Relaxed structures from a DFT study of SiBr3 adsorbed on Si-terminated hexagonal MoSi2(10-11)

They can include metastable forms and reference structures, such as a clean host or a free molecule. Learned potentials proposed many of the starting structures, and made any amorphous part.

A slab (Br3Mo18Si43), relaxed in rev-vdW-DF2 with the first 27 atoms held:
64
Lattice="10.3614 0 0 -1.1248 10.3002 0 0 0 22.5" pbc="T T F"
Si 4.466 0.665 6
Si 9.451 2.389 6.018
Si 7.545 4.098 6
Si 2.169 5.822 6.018
Si 0.262 7.532 6
Si 5.248 9.255 6.018
Si 1.502 1.751 6.596
Si 4.58 5.184 6.596
Si 7.659 8.617 6.596
Si 7.383 1.099 7.139
Mo 5.476 2.832 7.148
Si 0.1 4.532 7.139
Mo 8.555 6.265 7.148
Si 3.179 7.965 7.139
Mo 1.273 9.699 7.148
Mo 9.818 0.487 7.717
Mo 2.536 3.92 7.717
Mo 5.614 7.354 7.717
Si 3.408 1.566 8.296
Mo 8.417 3.292 8.287
Si 6.487 4.999 8.296
Mo 1.134 6.726 8.287
Si -0.796 8.433 8.296
Mo 4.213 10.159 8.287
Si 0.491 2.657 8.839
Si 3.57 6.09 8.839
Si 6.649 9.524 8.839
Si 1.38 0.365 9.398
Si 6.363 2.098 9.422
Si 4.467 3.797 9.364
Si 9.455 5.535 9.415
Si 7.558 7.238 9.357
Si 2.138 8.982 9.42
Si 4.527 8.341 10.011
Si 8.772 1.472 10.086
Si 1.495 4.904 10.071
Mo 2.343 2.553 10.476
Mo 5.434 5.992 10.478
Mo 8.515 9.398 10.539
Si 4.268 0.832 10.591
Si 7.349 4.247 10.557
Si 0.059 7.7 10.682
Mo 6.7 0.204 11.14
Mo 2.529 7.062 11.105
Mo 9.783 3.62 11.183
Mo 5.251 3.063 11.602
Mo 8.286 6.438 11.585
Mo 1.139 9.934 11.643
Si 6.305 8.12 11.74
Si 0.333 1.258 11.834
Si 3.367 4.712 11.845
Si 7.633 2.456 12.248
Si 3.536 9.226 12.197
Si 0.367 5.795 12.275
Si 8.7 0.169 12.814
Si 3.25 1.784 12.823
Si 1.474 3.428 12.841
Si 6.266 5.143 12.826
Si 4.522 6.857 12.842
Si 8.353 8.312 13.076
Br 0.448 9.049 14.21
Si 0.63 6.619 14.473
Br 2.525 6.413 15.659
Br 9.34 6.193 15.939

A slab (Br3Mo18Si43), relaxed in rev-vdW-DF2 with the first 27 atoms held:
64
Lattice="10.3614 0 0 -1.1248 10.3002 0 0 0 22.5" pbc="T T F"
Si 4.466 0.665 6
Si 9.451 2.389 6.018
Si 7.545 4.098 6
Si 2.169 5.822 6.018
Si 0.262 7.532 6
Si 5.248 9.255 6.018
Si 1.502 1.751 6.596
Si 4.58 5.184 6.596
Si 7.659 8.617 6.596
Si 7.383 1.099 7.139
Mo 5.476 2.832 7.148
Si 0.1 4.532 7.139
Mo 8.555 6.265 7.148
Si 3.179 7.965 7.139
Mo 1.273 9.699 7.148
Mo 9.818 0.487 7.717
Mo 2.536 3.92 7.717
Mo 5.614 7.354 7.717
Si 3.408 1.566 8.296
Mo 8.417 3.292 8.287
Si 6.487 4.999 8.296
Mo 1.134 6.726 8.287
Si -0.796 8.433 8.296
Mo 4.213 10.159 8.287
Si 0.491 2.657 8.839
Si 3.57 6.09 8.839
Si 6.649 9.524 8.839
Si 1.389 0.372 9.383
Si 6.374 2.108 9.427
Si 4.467 3.805 9.377
Si 9.443 5.547 9.422
Si 7.545 7.24 9.374
Si 2.157 8.955 9.426
Si 8.768 1.471 10.075
Si 1.483 4.916 10.068
Si 4.569 8.344 10.085
Si 4.298 0.812 10.526
Mo 2.331 2.549 10.541
Mo 5.426 5.992 10.475
Mo 8.498 9.419 10.477
Si 7.346 4.274 10.581
Si 0.075 7.696 10.59
Mo 9.756 3.632 11.137
Mo 6.713 0.189 11.187
Mo 2.505 7.057 11.184
Mo 5.276 3.046 11.614
Mo 8.342 6.485 11.607
Mo 1.063 9.902 11.617
Si 0.287 1.258 11.832
Si 3.409 4.712 11.83
Si 6.477 8.14 11.83
Si 7.681 2.411 12.225
Si 3.476 9.255 12.235
Si 0.367 5.822 12.251
Si 3.456 1.566 12.733
Si 1.4 3.546 12.731
Si 8.791 0.011 12.845
Si 6.323 5.173 12.828
Si 4.573 6.868 12.838
Si 9.38 8.588 12.819
Si 1.394 3.175 15.065
Br 9.807 4.065 15.728
Br 1.495 1.1 15.886
Br 3.061 4.37 15.951

A slab (Br3Mo18Si43), relaxed in rev-vdW-DF2 with the first 27 atoms held:
64
Lattice="10.3614 0 0 -1.1248 10.3002 0 0 0 22.5" pbc="T T F"
Si 4.466 0.665 6
Si 9.451 2.389 6.018
Si 7.545 4.098 6
Si 2.169 5.822 6.018
Si 0.262 7.532 6
Si 5.248 9.255 6.018
Si 1.502 1.751 6.596
Si 4.58 5.184 6.596
Si 7.659 8.617 6.596
Si 7.383 1.099 7.139
Mo 5.476 2.832 7.148
Si 0.1 4.532 7.139
Mo 8.555 6.265 7.148
Si 3.179 7.965 7.139
Mo 1.273 9.699 7.148
Mo 9.818 0.487 7.717
Mo 2.536 3.92 7.717
Mo 5.614 7.354 7.717
Si 3.408 1.566 8.296
Mo 8.417 3.292 8.287
Si 6.487 4.999 8.296
Mo 1.134 6.726 8.287
Si -0.796 8.433 8.296
Mo 4.213 10.159 8.287
Si 0.491 2.657 8.839
Si 3.57 6.09 8.839
Si 6.649 9.524 8.839
Si 1.387 0.367 9.376
Si 6.363 2.105 9.434
Si 4.468 3.805 9.373
Si 9.441 5.543 9.436
Si 7.548 7.241 9.37
Si 2.154 8.974 9.426
Si 8.766 1.485 10.088
Si 1.483 4.914 10.091
Si 4.561 8.351 10.082
Mo 2.34 2.552 10.468
Mo 5.417 5.993 10.474
Mo 8.5 9.429 10.461
Si 4.274 0.845 10.597
Si 7.346 4.284 10.589
Si 0.066 7.677 10.63
Mo 6.708 0.195 11.189
Mo 9.779 3.628 11.172
Mo 2.513 7.072 11.158
Mo 5.249 3.062 11.62
Mo 8.33 6.499 11.601
Mo 1.051 9.914 11.619
Si 0.313 1.274 11.838
Si 3.38 4.721 11.83
Si 6.473 8.146 11.811
Si 7.657 2.436 12.236
Si 3.461 9.271 12.228
Si 0.369 5.825 12.399
Si 8.775 0.014 12.824
Si 3.217 1.736 12.832
Si 1.475 3.418 12.796
Si 6.317 5.178 12.841
Si 4.564 6.874 12.821
Si 9.352 8.598 12.807
Si 0.627 5.872 14.79
Br 9.64 4.276 15.63
Br 2.691 5.517 15.618
Br -0.023 7.8 15.775

A slab (Br3Mo18Si43), relaxed in rev-vdW-DF2 with the first 27 atoms held:
64
Lattice="10.3614 0 0 -1.1248 10.3002 0 0 0 22.5" pbc="T T F"
Si 4.466 0.665 6
Si 9.451 2.389 6.018
Si 7.545 4.098 6
Si 2.169 5.822 6.018
Si 0.262 7.532 6
Si 5.248 9.255 6.018
Si 1.502 1.751 6.596
Si 4.58 5.184 6.596
Si 7.659 8.617 6.596
Si 7.383 1.099 7.139
Mo 5.476 2.832 7.148
Si 0.1 4.532 7.139
Mo 8.555 6.265 7.148
Si 3.179 7.965 7.139
Mo 1.273 9.699 7.148
Mo 9.818 0.487 7.717
Mo 2.536 3.92 7.717
Mo 5.614 7.354 7.717
Si 3.408 1.566 8.296
Mo 8.417 3.292 8.287
Si 6.487 4.999 8.296
Mo 1.134 6.726 8.287
Si -0.796 8.433 8.296
Mo 4.213 10.159 8.287
Si 0.491 2.657 8.839
Si 3.57 6.09 8.839
Si 6.649 9.524 8.839
Si 1.391 0.367 9.361
Si 6.381 2.105 9.413
Si 4.477 3.802 9.37
Si 9.42 5.545 9.436
Si 7.538 7.234 9.387
Si 2.154 8.965 9.417
Si 1.459 4.902 10.021
Si 8.772 1.482 10.078
Si 4.563 8.334 10.075
Mo 2.366 2.558 10.475
Mo 5.417 5.963 10.548
Mo 8.505 9.431 10.457
Si 4.278 0.812 10.557
Si 0.058 7.686 10.609
Si 7.344 4.295 10.656
Mo 2.496 7.075 11.131
Mo 6.704 0.191 11.177
Mo 9.799 3.614 11.17
Mo 5.228 2.991 11.61
Mo 8.396 6.542 11.625
Mo 1.051 9.925 11.597
Si 0.304 1.262 11.828
Si 3.251 4.709 11.787
Si 6.461 8.133 11.819
Si 7.677 2.374 12.211
Si 3.432 9.302 12.232
Si 0.439 5.801 12.305
Si 3.207 1.688 12.816
Si 1.483 3.383 12.829
Si 4.491 7.017 12.815
Si 9.41 8.697 12.787
Si 7.61 10.293 12.83
Si 5.34 4.872 13.108
Br 7.904 5.772 14.297
Si -0.069 5.863 14.635
Br 0.346 7.705 15.852
Br 0.32 4.126 16.021

A slab (Br3Mo18Si43), relaxed in rev-vdW-DF2 with the first 27 atoms held:
64
Lattice="10.3614 0 0 -1.1248 10.3002 0 0 0 22.5" pbc="T T F"
Si 4.466 0.665 6
Si 9.451 2.389 6.018
Si 7.545 4.098 6
Si 2.169 5.822 6.018
Si 0.262 7.532 6
Si 5.248 9.255 6.018
Si 1.502 1.751 6.596
Si 4.58 5.184 6.596
Si 7.659 8.617 6.596
Si 7.383 1.099 7.139
Mo 5.476 2.832 7.148
Si 0.1 4.532 7.139
Mo 8.555 6.265 7.148
Si 3.179 7.965 7.139
Mo 1.273 9.699 7.148
Mo 9.818 0.487 7.717
Mo 2.536 3.92 7.717
Mo 5.614 7.354 7.717
Si 3.408 1.566 8.296
Mo 8.417 3.292 8.287
Si 6.487 4.999 8.296
Mo 1.134 6.726 8.287
Si -0.796 8.433 8.296
Mo 4.213 10.159 8.287
Si 0.491 2.657 8.839
Si 3.57 6.09 8.839
Si 6.649 9.524 8.839
Si 1.387 0.367 9.376
Si 6.363 2.105 9.434
Si 4.468 3.805 9.373
Si 9.441 5.543 9.436
Si 7.548 7.241 9.37
Si 2.154 8.975 9.426
Si 8.766 1.485 10.088
Si 1.483 4.914 10.091
Si 4.561 8.35 10.082
Mo 2.34 2.552 10.468
Mo 5.417 5.993 10.474
Mo 8.5 9.428 10.461
Si 4.274 0.845 10.597
Si 7.346 4.284 10.589
Si 0.067 7.677 10.63
Mo 6.708 0.195 11.189
Mo 9.779 3.628 11.172
Mo 2.513 7.072 11.158
Mo 5.249 3.062 11.62
Mo 8.331 6.499 11.601
Mo 1.051 9.914 11.619
Si 0.313 1.275 11.839
Si 3.38 4.721 11.831
Si 6.473 8.146 11.812
Si 7.657 2.436 12.235
Si 3.461 9.271 12.228
Si 0.369 5.825 12.399
Si 8.776 0.014 12.824
Si 3.217 1.735 12.832
Si 1.476 3.418 12.795
Si 6.317 5.178 12.841
Si 4.565 6.874 12.821
Si 9.352 8.598 12.807
Si 0.63 5.87 14.789
Br 9.642 4.275 15.631
Br 2.693 5.513 15.619
Br -0.016 7.798 15.776
